Relaxed structures from a DFT study of a free-standing 1.17 nm diameter [100] nanowire of RuAl (Pm-3m); 24 atoms per repeat

They can include metastable forms, forms that only their symmetry keeps from distorting, and reference structures, such as a clean host or a free molecule. Many lattices were held, and may come from another functional.

A wire (12 Al and 12 Ru atoms), relaxed in PBEsol:
24
Lattice="2.983 0 0 0 22.9 0 0 -11.45 19.832" pbc="T F F"
Al 1.492 5.993 4.234
Ru 0 4.461 5.517
Ru 0 7.515 5.546
Al 1.492 2.985 6.932
Al 1.492 5.968 6.959
Al 1.492 8.947 7.005
Ru 0 1.59 8.419
Ru 0 4.511 8.431
Ru 0 7.409 8.444
Ru 0 10.311 8.646
Al 1.492 0.279 9.916
Al 1.492 3.052 9.916
Al 1.492 5.929 9.916
Al 1.492 8.759 9.916
Ru 0 10.311 11.186
Ru 0 1.59 11.413
Ru 0 4.511 11.401
Ru 0 7.409 11.388
Al 1.492 8.947 12.827
Al 1.492 2.985 12.9
Al 1.492 5.968 12.873
Ru 0 4.461 14.315
Ru 0 7.515 14.286
Al 1.492 5.993 15.598

A wire (12 Al and 12 Ru atoms), relaxed in r2SCAN:
24
Lattice="2.983 0 0 0 22.9 0 0 -11.45 19.832" pbc="T F F"
Al 1.492 6 4.223
Ru 0 4.465 5.494
Ru 0 7.522 5.527
Al 1.492 3.004 6.942
Al 1.492 5.964 6.952
Al 1.492 8.933 7.037
Ru 0 1.561 8.404
Ru 0 4.5 8.431
Ru 0 7.406 8.444
Ru 0 10.348 8.649
Al 1.492 0.275 9.916
Al 1.492 3.03 9.916
Al 1.492 5.923 9.916
Al 1.492 8.767 9.916
Ru 0 10.347 11.183
Ru 0 1.561 11.428
Ru 0 4.5 11.401
Ru 0 7.405 11.389
Al 1.492 8.933 12.795
Al 1.492 3.004 12.89
Al 1.492 5.964 12.88
Ru 0 4.465 14.338
Ru 0 7.522 14.305
Al 1.492 5.999 15.609

A wire (12 Al and 12 Ru atoms, net moment 1.2 μB), relaxed in r2SCAN:
24
Lattice="2.983 0 0 0 22.9 0 0 -11.45 19.832" pbc="T F F"
Al 1.492 6.005 4.226
Ru 0 4.444 5.472
Ru 0 7.533 5.523
Al 1.492 3.006 6.945
Al 1.492 5.95 6.95
Al 1.492 8.958 7.01
Ru 0 1.55 8.402
Ru 0 4.494 8.433
Ru 0 7.418 8.426
Ru 0 10.35 8.642
Al 1.492 0.259 9.916
Al 1.492 3.03 9.916
Al 1.492 5.939 9.916
Al 1.492 8.758 9.916
Ru 0 10.35 11.19
Ru 0 1.55 11.43
Ru 0 4.494 11.399
Ru 0 7.418 11.406
Al 1.492 8.958 12.823
Al 1.492 3.005 12.887
Al 1.492 5.95 12.882
Ru 0 7.533 14.309
Ru 0 4.444 14.36
Al 1.492 6.004 15.606
